Relaxed crystal structures

Rb2NaFeF6 (Fm-3m), relaxed in PBE:
{"group": "Fm-3m", "cell": {"a": 8.627}, "sites": [["Rb", "8c", 0.25, 0.25, 0.25], ["Na", "4a", 0, 0, 0], ["Fe", "4b", 0.5, 0.5, 0.5], ["F", "24e", 0.2713, 0, 0]]}

RbLiEu2F6 (P4/nmm), relaxed in PBE:
{"group": "P4/nmm", "origin": 2, "cell": {"a": 4.102, "c": 19.552}, "sites": [["Rb", "2c", 0.25, 0.25, 0.5751], ["Li", "2c", 0.25, 0.25, 0.3339], ["Eu", "2c", 0.25, 0.25, 0.0759], ["Eu", "2c", 0.25, 0.25, 0.772], ["F", "2a", 0.75, 0.25, 0], ["F", "4f", 0.75, 0.25, 0.152], ["F", "4f", 0.75, 0.25, 0.3045], ["F", "2c", 0.25, 0.25, 0.4287]]}

RbGd2F7 (C2/m), relaxed in PBE:
{"group": "C2/m", "cell": {"a": 13.686, "b": 8.89, "c": 6.797, "beta": 116.42}, "sites": [["Rb", "4i", 0.7585, 0, 1.0085], ["Gd", "8j", 0.9039, 0.2488, 0.6912], ["F", "4h", 0, 0.2039, 0.5], ["F", "8j", 0.9177, 0.2647, 0.0442], ["F", "8j", 0.7706, 0.2315, 0.3341], ["F", "4i", 0.8912, 0, 0.7409], ["F", "4i", 0.9028, 0.5, 0.6579]]}

RbGd2F7 (C2/m), relaxed in PBE:
{"group": "C2/m", "cell": {"a": 27.841, "b": 3.697, "c": 6.234, "beta": 102.9}, "sites": [["Rb", "4i", 0.0315, 0, 0.8074], ["Gd", "4i", 0.186, 0, 0.9397], ["Gd", "4i", 0.6212, 0, 0.3778], ["F", "4i", 0.7327, 0, 0.8553], ["F", "4i", 0.6877, 0, 0.1881], ["F", "4i", 0.6329, 0, 0.7745], ["F", "4i", 0.0766, 0, 0.4728], ["F", "4i", 0.1213, 0, 0.1216], ["F", "4i", 0.1722, 0, 0.5542], ["F", "4i", 0.547, 0, 0.1516]]}
